Relaxed structures: I4/mmm In(101) on Pmmn Ag3Sn(100)

13 cells of In(101) on 4 of Ag3Sn(100), with [21-2] along [01-2]; the film is strained by +0.8% and −0.4% in the plane and −0.2% along its normal. The learned potential PET-MAD placed the film on the substrate, for up to three pairs of terminations. DFT then relaxed up to 6 Å on each side of the interface, with the rest of the substrate held and the rest of the film rigid, and the same atoms of each slab alone.

The interface (Ag60In65Sn20), relaxed in r2SCAN+rVV10:
145
Lattice="10.3303 6.0215 0 -10.3303 6.0215 0 0 0 38.4" pbc="T T F"
Sn -9.432 6.025 7.675
Sn -4.267 6.025 7.675
Sn 0.898 6.025 7.675
Sn 6.064 6.025 7.675
Ag -1.718 1.488 7.931
Ag -4.262 3.01 7.917
Ag 0.903 3.01 7.917
Ag -6.883 4.535 7.932
Ag -1.718 4.535 7.932
Ag 3.447 4.535 7.932
Ag -6.883 7.51 7.931
Ag -1.718 7.51 7.931
Ag 3.447 7.51 7.931
Ag -4.262 9.031 7.917
Ag 0.903 9.031 7.917
Ag -1.718 10.557 7.932
Ag 1.71 1.463 10.273
Sn -0.892 3.013 10.292
Sn 4.273 3.013 10.292
Ag -3.458 4.561 10.273
Ag 1.707 4.561 10.273
Ag 6.872 4.561 10.273
Ag -6.019 6.023 10.28
Ag -0.854 6.023 10.28
Ag 4.311 6.023 10.28
Ag 9.476 6.023 10.28
Ag -3.455 7.484 10.273
Ag 1.71 7.484 10.273
Ag 6.875 7.484 10.273
Sn -0.892 9.035 10.292
Sn 4.273 9.035 10.292
Ag 1.707 10.582 10.273
Ag -1.74 1.506 12.681
Ag -4.271 3.011 12.681
Ag 0.894 3.011 12.681
Ag -6.906 4.516 12.681
Ag -1.74 4.516 12.681
Ag 3.425 4.516 12.681
Sn -9.462 6.021 12.681
Sn -4.296 6.021 12.681
Sn 0.869 6.021 12.681
Sn 6.034 6.021 12.681
Ag -6.906 7.527 12.681
Ag -1.74 7.528 12.681
Ag 3.425 7.527 12.681
Ag -4.271 9.032 12.681
Ag 0.894 9.032 12.681
Ag -1.74 10.537 12.681
Sn -0.871 3.018 15.048
Sn 4.293 3.008 15.042
Ag 9.434 6.013 15.046
Sn -0.866 9.016 15.048
Sn 4.299 9.021 15.037
Ag 1.745 1.492 15.063
Ag -3.429 4.527 15.069
Ag 1.74 4.518 15.05
Ag 6.901 4.535 15.058
Ag -6.08 6.016 15.089
Ag -0.931 6.017 15.094
Ag 4.274 6.011 15.066
Ag -3.428 7.516 15.069
Ag 1.741 7.511 15.05
Ag 6.902 7.496 15.056
Ag 1.749 10.523 15.06
Ag -1.703 1.482 17.426
Ag -4.27 3.006 17.424
Sn -9.446 5.983 17.399
Sn 0.861 6.003 17.394
Ag 3.443 7.513 17.447
Ag -4.29 9.027 17.433
Ag -1.719 10.515 17.439
Ag 0.893 2.987 17.482
Ag -6.882 4.456 17.506
Ag -1.727 4.465 17.546
Ag 3.426 4.494 17.461
Sn -4.277 6.029 17.451
Sn 6.027 6.015 17.483
Ag -6.883 7.547 17.517
Ag -1.729 7.559 17.545
Ag 0.897 8.996 17.497
In -2.656 2.741 19.855
In 4.483 3.203 19.902
In 4.469 8.769 19.871
In -2.66 9.223 19.884
In 1.694 1.638 20.009
In 0.102 4.306 20.02
In 2.875 5.993 20.005
In 9.173 5.996 19.998
In 1.569 10.347 20.032
In -5.902 5.886 20.106
In -2.631 5.991 20.132
In 0.111 7.631 20.067
In 6.036 6.012 20.537
In -6.574 7.587 22.727
In -0.23 9.404 22.741
In 0.596 0.62 22.77
In -1.762 2.98 22.802
In 1.409 3.876 22.805
In -7.347 4.315 22.825
In -4.142 5.332 22.815
In 5.439 8.17 22.842
In -3.413 8.545 22.812
In 4.504 4.746 22.898
In -0.913 6.172 22.901
In 2.248 7.135 22.869
In 7.841 5.728 23.003
In 0.177 2.477 25.53
In 3.356 3.403 25.53
In -5.385 3.866 25.53
In 6.534 4.329 25.53
In -2.207 4.793 25.53
In 0.972 5.719 25.53
In -7.769 6.182 25.53
In 4.15 6.645 25.53
In -4.591 7.109 25.53
In 7.329 7.572 25.53
In -1.412 8.035 25.53
In 1.766 8.961 25.53
In -0.618 11.277 25.53
In -1.128 1.097 28.152
In 2.05 2.023 28.152
In -3.512 3.413 28.152
In -0.334 4.339 28.152
In 2.845 5.266 28.152
In -5.896 5.729 28.152
In 6.024 6.192 28.152
In -2.717 6.655 28.152
In 0.461 7.582 28.152
In 3.64 8.508 28.152
In -5.101 8.971 28.152
In -1.923 9.897 28.152
In 1.256 10.824 28.152
In 0.746 0.653 30.854
In -1.638 2.969 30.854
In 1.54 3.896 30.854
In -7.201 4.359 30.854
In 4.719 4.822 30.854
In -4.022 5.285 30.854
In 7.897 5.749 30.854
In -0.844 6.212 30.854
In 2.335 7.138 30.854
In -6.406 7.601 30.854
In 5.513 8.065 30.854
In -3.228 8.528 30.854
In -0.049 9.454 30.854

The strained slab of I4/mmm In(101) alone (In65), relaxed in r2SCAN+rVV10:
65
Lattice="10.3303 6.0215 0 -10.3303 6.0215 0 0 0 24" pbc="T T F"
In -1.234 0.989 6.715
In 1.944 1.915 6.718
In -3.613 3.308 6.714
In -0.434 4.232 6.716
In 2.745 5.158 6.714
In -6.001 5.622 6.717
In 5.921 6.084 6.714
In -2.819 6.547 6.716
In 0.361 7.475 6.715
In 3.54 8.402 6.714
In -5.207 8.86 6.712
In -2.029 9.788 6.714
In 1.15 10.715 6.717
In 0.591 0.582 9.398
In -1.79 2.897 9.398
In 1.387 3.829 9.399
In -7.356 4.289 9.398
In 4.564 4.752 9.397
In -4.176 5.212 9.398
In 7.742 5.674 9.398
In -0.997 6.142 9.398
In 2.184 7.071 9.398
In -6.562 7.53 9.398
In 5.363 7.994 9.397
In -3.387 8.454 9.396
In -0.207 9.382 9.398
In 0.14 2.43 11.99
In 3.318 3.356 11.99
In -5.423 3.82 11.99
In 6.497 4.283 11.99
In -2.244 4.746 11.99
In 0.935 5.672 11.99
In -7.806 6.136 11.99
In 4.113 6.599 11.99
In -4.628 7.062 11.99
In 7.292 7.525 11.99
In -1.449 7.988 11.99
In 1.729 8.915 11.99
In -0.655 11.231 11.99
In -1.165 1.05 14.612
In 2.013 1.977 14.612
In -3.549 3.366 14.612
In -0.371 4.293 14.612
In 2.808 5.219 14.612
In -5.933 5.682 14.612
In 5.986 6.146 14.612
In -2.755 6.609 14.612
In 0.424 7.535 14.612
In 3.602 8.461 14.612
In -5.139 8.925 14.612
In -1.96 9.851 14.612
In 1.218 10.777 14.612
In 0.708 0.607 17.313
In -1.676 2.923 17.313
In 1.503 3.849 17.313
In -7.238 4.312 17.313
In 4.681 4.776 17.313
In -4.06 5.239 17.313
In 7.86 5.702 17.313
In -0.881 6.165 17.313
In 2.298 7.092 17.313
In -6.444 7.555 17.313
In 5.476 8.018 17.313
In -3.265 8.481 17.313
In -0.086 9.408 17.313
